Relaxed structures from a DFT study of a free-standing (001) film of 10 cation layers cut from rutile (P42/mnm) TiO2; 2×2 cell, with 12 H2O taken up on each face per 84 Å² cell

They can include metastable forms, forms that only their symmetry keeps from distorting, and reference structures, such as a clean host or a free molecule. Many lattices were held, and may come from another functional. Learned potentials proposed many of the starting structures, and made any amorphous part.

A film (48 H, 104 O and 40 Ti atoms), relaxed in r2SCAN+rVV10:
192
Lattice="9.1678 0 0 0 9.1678 0 0 0 35.4" pbc="T T F"
H 0.065 6.968 7.004
H 1.998 4.795 7.216
H 4.163 2.85 7.288
H 6.1 0.717 7.351
O 6.653 9.139 7.635
O 4.846 2.287 7.686
O 2.545 4.158 7.695
O 0.58 6.519 7.683
H 7.318 0.374 8.238
H 9.085 6.046 8.233
H 4.345 1.738 8.345
H 3.029 4.725 8.353
H 5.825 8.35 8.822
H 5.509 3.307 8.896
H 1.397 3.677 8.914
H 0.968 7.715 8.894
H 8.606 1.821 9.422
H 2.748 0.697 9.461
H 7.209 5.156 9.465
H 3.952 6.434 9.455
O 8.221 0.949 9.614
O 0.743 3.466 9.624
O 5.799 3.885 9.647
O 8.087 5.582 9.588
O 5.338 7.983 9.615
O 1.207 8.389 9.576
O 3.644 1.012 9.653
O 3.583 5.559 9.666
H 7.923 6.461 10.039
H 1.988 8.038 10.082
H 6.673 1.192 10.382
H 3.461 2.372 10.383
H 7 3.425 10.44
H 2.145 5.743 10.369
H 5.745 6.733 10.443
H 1.173 2.1 10.456
Ti 4.568 9.037 10.948
O 3.293 3.154 11.011
Ti 4.602 4.552 10.987
O 1.372 5.903 10.993
O 5.96 1.303 11.057
O 1.329 1.384 11.129
O 7.736 3.246 11.123
Ti 0.099 4.433 11.092
O 5.888 6.023 11.146
O 7.852 7.753 11.054
Ti 9.008 9.153 11.065
O 3.178 7.847 11.181
O 3.719 0.918 12.546
O 8.234 0.88 12.54
O 0.908 3.658 12.533
O 5.491 3.7 12.531
O 3.633 5.44 12.527
O 8.314 5.495 12.519
Ti 2.296 6.935 12.514
Ti 6.998 6.901 12.527
O 0.893 8.269 12.531
Ti 2.365 2.191 12.59
Ti 6.832 2.292 12.61
O 5.516 8.268 12.552
O 1.413 1.384 14.006
O 5.967 1.399 14.034
O 3.187 3.191 14.015
O 7.768 3.175 14.001
Ti 0.029 4.638 14.029
Ti 4.574 4.657 13.951
O 1.383 5.978 14.03
O 5.992 5.979 14.004
O 3.195 7.759 14.003
O 7.788 7.77 14.031
Ti 4.623 9.119 13.956
Ti 0.032 9.152 14.021
O 3.682 0.89 15.49
O 8.28 0.898 15.483
Ti 2.324 2.335 15.508
Ti 6.868 2.326 15.516
O 0.891 3.681 15.487
O 5.484 3.686 15.486
O 3.693 5.485 15.485
O 8.266 5.47 15.486
Ti 2.316 6.865 15.51
Ti 6.832 6.868 15.501
O 0.904 8.277 15.486
O 5.483 8.267 15.488
Ti 4.557 0.037 16.927
Ti 9.148 0.022 16.942
Ti 4.628 4.57 16.947
O 1.395 1.399 16.966
O 5.981 1.393 16.965
O 3.192 3.189 16.966
O 7.775 3.188 16.971
Ti 9.152 4.597 16.963
O 1.395 5.977 16.964
O 5.983 5.974 16.963
O 3.188 7.768 16.967
O 7.776 7.769 16.963
O 3.689 0.899 18.443
O 8.274 0.892 18.438
Ti 2.268 2.269 18.444
O 0.901 3.686 18.432
O 5.479 3.682 18.441
O 3.691 5.478 18.436
O 8.271 5.472 18.44
O 0.905 8.267 18.437
O 5.48 8.267 18.441
Ti 6.89 2.278 18.466
Ti 2.288 6.853 18.46
Ti 6.899 6.927 18.469
O 1.394 1.395 19.914
O 5.987 1.386 19.92
O 3.176 3.195 19.918
O 7.779 3.175 19.918
Ti 0.037 4.582 19.894
Ti 4.58 4.612 19.896
O 1.403 5.972 19.916
O 5.976 5.978 19.918
O 3.198 7.764 19.92
O 7.775 7.772 19.914
Ti 0.04 9.12 19.895
Ti 4.576 9.138 19.893
O 3.686 0.902 21.373
O 8.267 0.878 21.397
Ti 2.365 2.278 21.379
Ti 6.875 2.265 21.388
O 0.883 3.687 21.407
O 5.485 3.67 21.372
O 3.688 5.462 21.403
O 8.283 5.494 21.371
Ti 6.824 6.827 21.445
O 0.901 8.268 21.386
O 5.476 8.268 21.401
Ti 2.368 6.865 21.454
Ti 0.003 4.632 22.799
Ti 9.075 9.089 22.808
O 1.369 1.384 22.871
O 5.984 1.397 22.871
O 3.21 3.14 22.883
O 7.758 3.225 22.865
Ti 4.626 4.464 22.877
O 5.984 5.935 22.853
O 1.411 5.97 22.876
O 7.797 7.738 22.859
O 3.156 7.821 22.876
Ti 4.643 9.166 22.884
O 5.56 8.277 24.216
O 8.259 0.959 24.271
Ti 2.139 2.188 24.313
Ti 6.864 2.444 24.343
O 0.965 3.727 24.28
O 8.18 5.497 24.347
O 3.739 5.574 24.254
O 3.618 0.923 24.411
O 5.461 3.597 24.351
Ti 2.276 6.863 24.422
O 0.875 8.167 24.392
Ti 6.756 6.903 24.463
H 8.974 1.112 24.945
H 3.463 0.154 25.038
H 1.143 4.463 24.963
H 8.068 4.784 25.021
H 4.45 5.713 24.958
H 0.097 8.001 25.023
H 5.748 0.3 25.322
H 4.17 3.531 25.363
O 3.281 7.874 25.744
O 6.099 1.079 25.83
O 1.173 1.545 25.781
O 7.831 3.233 25.788
O 3.292 3.37 25.816
O 1.603 5.661 25.757
O 5.694 6.125 25.789
O 7.892 7.819 25.76
H 2.869 4.25 25.938
H 8.705 2.85 25.979
H 4.153 7.498 25.957
H 7.578 8.716 25.952
H 1.386 0.893 26.492
H 5.425 1.321 26.511
H 1.025 5.951 26.508
H 6.061 5.633 26.578
H 8.623 7.114 27.066
H 2.443 8.432 27.055
H 3.76 2.378 27.169
H 7.256 4.136 27.165
O 4.234 1.715 27.72
O 0.005 6.612 27.722
O 1.875 8.918 27.711
O 6.853 4.8 27.768
H 7.598 5.352 28.054
H 0.568 7.294 28.121
H 2.511 0.3 28.188
H 4.686 2.232 28.396

A film (48 H, 104 O and 40 Ti atoms), relaxed in r2SCAN+rVV10:
192
Lattice="9.1678 0 0 0 9.1678 0 0 0 35.4" pbc="T T F"
H 2.201 4.529 6.978
H 4.371 2.595 7.192
H 6.314 0.426 7.255
H 8.452 7.651 7.326
O 0.028 7.099 7.616
O 5.008 2.046 7.669
O 2.648 4.012 7.657
O 6.878 8.911 7.651
H 3.121 4.674 8.209
H 8.791 6.436 8.219
H 7.426 0.243 8.311
H 4.441 1.562 8.327
H 0.815 7.93 8.801
H 5.491 3.195 8.894
H 1.451 3.626 8.868
H 5.859 8.251 8.867
H 2.731 0.637 9.429
H 8.465 1.841 9.433
H 7.341 5.151 9.402
H 4.011 6.546 9.443
O 0.777 3.386 9.549
O 8.151 0.944 9.624
O 3.605 1.007 9.641
O 5.705 3.847 9.603
O 8.213 5.538 9.594
O 3.586 5.668 9.566
O 5.284 7.962 9.62
O 1.181 8.42 9.593
H 2.708 5.832 10.017
H 1.128 2.605 10.054
H 3.422 2.449 10.346
H 6.791 1.129 10.356
H 7.067 3.417 10.433
H 5.744 6.752 10.422
H 7.971 7.082 10.362
H 2.43 8.013 10.418
Ti 0.124 0.025 10.922
O 6.01 1.297 10.986
O 3.262 3.22 10.972
Ti 0.012 4.748 11.041
O 1.412 5.905 11.032
O 7.861 7.797 11.036
Ti 4.613 9.155 10.958
O 7.784 3.259 11.105
Ti 4.738 4.489 11.076
O 5.92 6.021 11.106
O 3.143 7.869 11.12
O 1.316 1.413 11.154
O 8.247 0.87 12.521
O 3.725 0.956 12.503
Ti 2.231 2.291 12.487
O 0.896 3.698 12.508
O 5.508 3.682 12.514
O 3.67 5.445 12.5
O 8.284 5.523 12.518
Ti 2.263 6.763 12.503
O 0.899 8.242 12.525
O 5.465 8.267 12.506
Ti 6.971 2.222 12.566
Ti 6.881 6.937 12.593
Ti 4.506 0.01 13.924
Ti 0.052 9.13 13.932
O 1.408 1.397 13.978
O 5.975 1.402 13.992
O 3.187 3.209 14.006
O 7.781 3.177 13.983
Ti 0.011 4.561 13.993
Ti 4.531 4.593 14.017
O 1.394 5.97 14.007
O 5.988 5.99 13.982
O 3.186 7.766 13.979
O 7.768 7.791 14.013
O 3.68 0.897 15.461
O 8.275 0.911 15.463
Ti 2.323 2.297 15.467
Ti 6.825 2.279 15.479
O 0.887 3.686 15.464
O 5.484 3.696 15.464
O 3.695 5.492 15.466
O 8.268 5.48 15.46
Ti 2.299 6.91 15.482
Ti 6.835 6.874 15.515
O 0.899 8.278 15.464
O 5.479 8.274 15.464
Ti 9.121 0.048 16.887
O 1.396 1.405 16.944
O 5.976 1.396 16.941
O 3.19 3.193 16.94
O 7.766 3.196 16.941
Ti 9.144 4.599 16.915
O 1.395 5.984 16.94
O 5.98 5.979 16.949
O 3.19 7.775 16.942
O 7.773 7.778 16.946
Ti 4.602 9.137 16.913
Ti 4.604 4.592 16.972
O 3.688 0.902 18.416
O 8.271 0.902 18.415
Ti 2.295 2.279 18.407
Ti 6.888 2.315 18.425
O 0.9 3.691 18.412
O 5.476 3.689 18.421
O 3.689 5.486 18.418
O 8.271 5.482 18.419
Ti 2.255 6.869 18.437
O 0.905 8.277 18.416
O 5.48 8.275 18.413
Ti 6.919 6.904 18.481
Ti 0.04 9.153 19.849
O 1.396 1.405 19.897
O 5.98 1.404 19.892
O 3.183 3.197 19.9
O 7.78 3.189 19.889
Ti 0.047 4.575 19.859
Ti 4.563 4.619 19.914
O 1.392 5.982 19.889
O 5.978 5.986 19.901
O 3.192 7.772 19.894
O 7.78 7.776 19.9
Ti 4.551 9.157 19.864
Ti 6.87 2.272 21.34
O 3.682 0.901 21.356
O 8.259 0.893 21.363
Ti 2.347 2.277 21.368
O 0.903 3.707 21.381
O 5.492 3.697 21.364
O 3.672 5.467 21.376
O 8.275 5.488 21.365
Ti 6.836 6.841 21.443
Ti 2.345 6.878 21.432
O 0.902 8.291 21.372
O 5.484 8.275 21.363
Ti 4.671 0.002 22.84
O 5.981 1.413 22.834
O 7.803 3.209 22.828
Ti 0.021 4.647 22.773
O 1.387 5.987 22.845
O 5.946 5.984 22.848
O 7.803 7.748 22.844
O 3.184 7.788 22.837
Ti 9.082 9.116 22.774
O 1.344 1.437 22.856
O 3.238 3.13 22.871
Ti 4.625 4.492 22.883
O 5.592 8.326 24.226
O 3.558 0.816 24.299
O 8.219 0.94 24.305
Ti 2.191 2.217 24.308
Ti 6.898 2.451 24.288
O 1.023 3.745 24.303
O 5.527 3.665 24.283
O 3.659 5.525 24.304
O 8.152 5.473 24.34
O 0.9 8.244 24.315
Ti 2.317 6.921 24.403
Ti 6.742 6.934 24.464
H 8.959 1.12 24.944
H 3.433 0.077 24.966
H 1.258 4.472 24.954
H 7.976 4.721 24.967
H 4.397 5.703 24.979
H 0.153 8.038 24.96
H 5.705 0.387 25.297
H 4.26 3.447 25.343
H 0.312 5.988 25.505
O 1.271 5.913 25.67
O 5.866 1.254 25.761
O 1.184 1.519 25.766
O 3.485 3.024 25.785
O 7.811 3.248 25.758
O 5.651 6.148 25.752
O 7.958 7.747 25.756
O 3.268 7.844 25.756
H 4.977 1.617 25.93
H 8.684 2.91 26.014
H 4.16 7.513 25.965
H 7.693 8.652 25.969
H 1.505 0.751 26.252
H 5.894 5.511 26.492
H 3.388 3.448 26.716
H 6.83 3.881 27.141
H 1.697 6.142 27.243
H 8.128 6.897 27.385
O 6.32 4.52 27.682
O 3.562 4.012 28.107
H 7.016 5.123 28.052
H 4.505 4.249 28.177
O 1.883 6.197 28.217
O 8.155 6.368 28.205
H 3.036 4.823 28.27
H 2.326 7.043 28.334
H 9.096 6.272 28.422

A film (48 H, 104 O and 40 Ti atoms), relaxed in r2SCAN+rVV10:
192
Lattice="9.1678 0 0 0 9.1678 0 0 0 35.4" pbc="T T F"
H 6.807 0.129 7.011
H 4.817 1.966 7.22
H 2.992 4.052 7.346
O 4.213 2.596 7.64
O 6.417 0.618 7.741
O 2.447 4.797 7.654
H 2.948 7.405 7.678
O 2.534 8.269 7.777
H 1.76 4.373 8.214
H 4.794 3.063 8.299
H 6.025 9.098 8.345
H 3.105 8.804 8.373
H 1.343 8.122 8.836
H 7.743 0.946 8.921
H 3.304 5.412 8.853
H 3.757 1.556 8.96
H 0.572 2.751 9.38
H 8.473 6.449 9.395
H 5.256 7.257 9.51
O 3.537 0.839 9.603
O 8.427 1.136 9.6
O 0.945 3.62 9.607
H 6.452 3.792 9.569
O 8.105 5.572 9.608
O 3.846 5.78 9.616
O 0.684 7.927 9.571
O 5.519 3.557 9.665
O 5.582 8.163 9.652
H 7.251 5.757 10.09
H 1.063 7.157 10.077
H 2.194 1.096 10.379
H 5.697 2.176 10.4
H 8.004 2.49 10.433
H 2.49 3.397 10.376
H 3.374 7.056 10.391
H 6.941 8.041 10.424
Ti 4.565 0.027 10.985
Ti 9.073 0.129 11.04
O 5.907 1.406 11.026
Ti 4.615 4.725 10.952
O 1.472 1.267 11.066
O 7.813 3.235 11.067
O 3.192 3.3 11.065
Ti 0.17 4.558 11.073
O 1.363 5.932 11.091
O 3.216 7.783 11.073
O 7.704 7.903 11.076
O 6.024 5.882 11.156
O 3.687 0.883 12.519
O 8.302 0.953 12.501
O 0.909 3.646 12.542
O 5.455 3.659 12.542
O 3.689 5.517 12.544
O 8.288 5.475 12.533
Ti 6.892 6.787 12.524
Ti 2.186 6.856 12.509
O 0.839 8.232 12.498
O 5.492 8.28 12.521
Ti 2.345 2.266 12.581
Ti 6.811 2.382 12.587
Ti 4.603 9.082 13.942
O 1.414 1.386 13.988
O 5.994 1.383 13.996
O 3.195 3.179 14.003
O 7.755 3.198 14.004
Ti 4.54 4.629 13.956
Ti 9.166 4.578 14.027
O 1.392 5.967 14.012
O 5.977 5.98 14.013
O 3.17 7.778 14
O 7.775 7.778 14.019
Ti 9.145 9.107 13.994
O 3.69 0.9 15.483
O 8.278 0.901 15.471
Ti 2.301 2.251 15.495
Ti 6.838 2.265 15.502
O 0.892 3.68 15.479
O 5.481 3.681 15.48
O 3.682 5.477 15.479
O 8.271 5.475 15.477
Ti 2.322 6.889 15.488
Ti 6.849 6.881 15.508
O 0.895 8.275 15.469
O 5.477 8.263 15.478
Ti 4.558 0.014 16.935
Ti 9.149 0.016 16.935
Ti 4.625 4.557 16.928
Ti 9.157 4.587 16.942
O 1.395 1.393 16.958
O 5.98 1.387 16.958
O 3.188 3.184 16.954
O 7.772 3.183 16.954
O 1.392 5.98 16.957
O 5.983 5.975 16.954
O 3.187 7.771 16.954
O 7.774 7.774 16.956
O 3.688 0.898 18.433
O 8.275 0.893 18.426
Ti 2.293 2.302 18.433
O 0.9 3.684 18.424
O 5.478 3.681 18.434
O 3.689 5.481 18.429
O 8.268 5.474 18.431
Ti 2.28 6.833 18.446
O 0.905 8.271 18.424
O 5.478 8.269 18.429
Ti 6.901 2.307 18.451
Ti 6.902 6.906 18.47
O 1.396 1.397 19.905
O 5.989 1.388 19.909
O 3.177 3.197 19.908
O 7.78 3.178 19.91
Ti 0.036 4.587 19.885
Ti 4.58 4.623 19.891
O 1.4 5.974 19.906
O 5.975 5.98 19.91
O 3.197 7.766 19.911
O 7.773 7.773 19.904
Ti 0.043 9.134 19.877
Ti 4.575 9.144 19.885
O 3.686 0.906 21.364
O 8.267 0.882 21.388
Ti 2.356 2.268 21.369
Ti 6.866 2.258 21.374
O 0.884 3.69 21.396
O 5.484 3.673 21.361
O 3.686 5.463 21.393
O 8.282 5.496 21.36
Ti 6.83 6.84 21.443
Ti 2.371 6.884 21.442
O 0.9 8.269 21.377
O 5.475 8.269 21.393
Ti 0.004 4.633 22.787
O 5.983 5.938 22.844
O 7.797 7.74 22.85
Ti 9.077 9.093 22.796
O 1.369 1.385 22.861
O 5.983 1.399 22.863
O 3.21 3.14 22.873
O 7.758 3.228 22.855
Ti 4.622 4.463 22.866
O 1.41 5.972 22.866
O 3.155 7.824 22.867
Ti 4.644 9.166 22.879
O 3.737 5.576 24.243
O 5.561 8.279 24.208
O 8.259 0.962 24.261
Ti 2.143 2.191 24.305
Ti 6.868 2.45 24.331
O 5.46 3.599 24.342
O 0.965 3.726 24.27
O 8.181 5.501 24.339
O 3.616 0.922 24.403
Ti 2.268 6.857 24.411
O 0.873 8.17 24.381
Ti 6.754 6.899 24.455
H 8.973 1.114 24.935
H 4.447 5.715 24.947
H 3.459 0.149 25.028
H 1.14 4.46 24.955
H 8.071 4.787 25.012
H 0.095 8.005 25.011
H 5.75 0.305 25.313
H 4.174 3.531 25.351
O 7.891 7.82 25.748
O 3.275 7.876 25.731
O 6.101 1.084 25.821
O 1.176 1.548 25.772
O 7.834 3.237 25.779
O 3.295 3.371 25.805
O 1.599 5.662 25.75
O 5.693 6.124 25.779
H 2.872 4.25 25.928
H 4.148 7.503 25.944
H 7.576 8.717 25.94
H 8.706 2.852 25.969
H 1.388 0.895 26.482
H 5.427 1.324 26.501
H 1.022 5.954 26.502
H 6.062 5.633 26.57
H 2.44 8.432 27.043
H 8.622 7.118 27.053
H 3.758 2.376 27.159
H 7.258 4.139 27.15
O 4.23 1.713 27.711
O 0.004 6.617 27.711
O 1.874 8.917 27.701
O 6.854 4.804 27.752
H 7.598 5.357 28.04
H 0.568 7.299 28.109
H 2.511 0.299 28.177
H 4.68 2.229 28.389
